Relaxed structures: Im-3m Na(111) on Pm-3m PrB6(111)

1 cell of Na(111) on 1 of PrB6(111), with [01-1] along [10-1]; the film is strained by −1.1% and −1.1% in the plane and +1.1% along its normal. The learned potential PET-MAD placed the film on the substrate, for up to three pairs of terminations. DFT then relaxed up to 6 Å on each side of the interface, with the rest of the substrate held and the rest of the film rigid, and the same atoms of each slab alone.

The interface (B30Na10Pr5), relaxed in r2SCAN+rVV10:
45
Lattice="5.8479 0 0 -2.9239 5.0644 0 0 0 35.84" pbc="T T F"
B 0.807 0.465 6.64
B 5.043 0.464 6.646
B 2.927 4.136 6.643
Pr -0.007 3.375 7.053
B 2.065 1.194 7.379
B 3.784 1.193 7.38
B 2.924 2.679 7.375
B 2.923 0.69 8.861
B 2.056 2.191 8.858
B 3.789 2.19 8.859
Pr 2.926 5.059 9.416
B -0.88 2.872 9.836
B 0.877 2.871 9.834
B -0.003 4.393 9.837
B 0.001 2.368 11.277
B -0.875 3.882 11.277
B 0.873 3.881 11.277
Pr 2.924 1.688 11.791
B 0.001 1.014 12.244
B -2.046 4.558 12.248
B 2.047 4.558 12.245
B 0.883 0.508 13.677
B 4.973 0.506 13.676
B 2.926 4.047 13.677
Pr 0.005 3.374 14.198
B 2.053 1.179 14.645
B 3.807 1.179 14.645
B 2.93 2.699 14.645
B 2.932 0.669 16.094
B 2.056 2.191 16.097
B 3.812 2.192 16.094
Pr -2.917 5.062 16.426
B -0.815 2.897 16.944
B 0.832 2.897 16.943
B 0.008 4.323 16.944
Na 2.93 1.69 18.572
Na 0.01 3.381 19.547
Na 0.014 0.009 20.798
Na 2.939 1.704 22.115
Na 0.019 3.394 23.278
Na 0.017 0.022 24.519
Na 2.941 1.711 25.781
Na 0.016 3.401 27.069
Na 0.015 0.026 28.07
Na 2.945 1.72 29.302

The strained slab of Im-3m Na(111) alone (Na10), relaxed in r2SCAN+rVV10:
10
Lattice="5.8479 0 0 -2.9239 5.0644 0 0 0 24" pbc="T T F"
Na 2.954 1.714 6.654
Na 0.023 3.403 7.981
Na 0.024 0.025 8.886
Na 2.95 1.712 10.207
Na 0.027 3.399 11.521
Na 0.031 0.024 12.563
Na 2.955 1.713 13.825
Na 0.031 3.403 15.113
Na 0.029 0.028 16.114
Na 2.959 1.722 17.346
